Relaxed crystal structures

AgAu(CN)4 (P2/c), relaxed in r2SCAN:
{"group": "P2/c", "cell": {"a": 6.072, "b": 5.245, "c": 13.075, "beta": 109.3}, "sites": [["Ag", "2e", 0, 0.2645, 0.25], ["Au", "2b", 0.5, 0.5, 0], ["C", "4g", 0.3043, 0.4578, 0.095], ["C", "4g", 0.3368, 0.2043, 0.9109], ["N", "4g", 0.1916, 0.4282, 0.1498], ["N", "4g", 0.2477, 0.0266, 0.8628]]}

C6H8N4 (Pna21), relaxed in r2SCAN:
{"group": "Pna2_1", "cell": {"a": 10.792, "b": 7.743, "c": 7.394}, "sites": [["C", "4a", 0.0084, 0.1477, 0], ["C", "4a", 0.0583, 0.3066, 0.0364], ["C", "4a", 0.0689, 0.9905, 0.0478], ["C", "4a", 0.1761, 0.3193, 0.141], ["C", "4a", 0.1922, 0.0035, 0.1385], ["C", "4a", 0.2384, 0.1626, 0.1848], ["H", "4a", 0.0428, 0.5719, 0.0172], ["H", "4a", 0.0578, 0.1549, 0.4542], ["H", "4a", 0.0792, 0.8608, 0.429], ["H", "4a", 0.0712, 0.5463, 0.4055], ["H", "4a", 0.1642, 0.3576, 0.7303], ["H", "4a", 0.1743, 0.6724, 0.7566], ["H", "4a", 0.2122, 0.7384, 0.1453], ["H", "4a", 0.2042, 0.9639, 0.7527], ["N", "4a", 0.0078, 0.4552, 0.9794], ["N", "4a", 0.0266, 0.8363, 0.0163], ["N", "4a", 0.2138, 0.4734, 0.1846], ["N", "4a", 0.2484, 0.3551, 0.6715]]}

C6H8N4 (P21/c), relaxed in r2SCAN:
{"group": "P2_1/c", "cell": {"a": 12.934, "b": 7.136, "c": 7.553, "beta": 93.26}, "sites": [["C", "4e", 0.785, 0.0463, 0.1801], ["C", "4e", 0.6405, 0.1413, 0.3237], ["C", "4e", 0.5926, 0.9686, 0.3035], ["C", "4e", 0.645, 0.8286, 0.216], ["C", "4e", 0.741, 0.8666, 0.1543], ["C", "4e", 0.9302, 0.2379, 0.1274], ["N", "4e", 0.8824, 0.0735, 0.1204], ["N", "4e", 0.7332, 0.1811, 0.264], ["N", "4e", 0.8891, 0.4006, 0.1813], ["N", "4e", 0.0281, 0.2426, 0.074], ["H", "4e", 0.6034, 0.255, 0.3919], ["H", "4e", 0.5173, 0.9433, 0.3542], ["H", "4e", 0.6113, 0.6906, 0.1971], ["H", "4e", 0.7831, 0.76, 0.0864], ["H", "4e", 0.8227, 0.3828, 0.2464], ["H", "4e", 0.938, 0.5046, 0.2212], ["H", "4e", 0.0568, 0.1321, 1.0041], ["H", "4e", 0.0671, 0.3649, 0.0777]]}

CdCN2 (R-3m), relaxed in PBEsol:
{"group": "R-3m", "cell": {"a": 3.528, "c": 14.495}, "sites": [["Cd", "3a", 0, 0, 0], ["C", "3b", 0, 0, 0.5], ["N", "6c", 0, 0, 0.4149]]}

Pr2(CN2)3 (C2/m), relaxed in r2SCAN:
{"group": "C2/m", "cell": {"a": 14.97, "b": 4.014, "c": 5.351, "beta": 96.3}, "sites": [["Pr", "4i", 0.1349, 0, 0.5737], ["C", "2a", 0, 0, 0], ["C", "4i", 0.3277, 0, 0.9044], ["N", "4i", 0.0108, 0, 0.23], ["N", "4i", 0.3109, 0, 0.6723], ["N", "4i", 0.3415, 0, 0.1318]]}
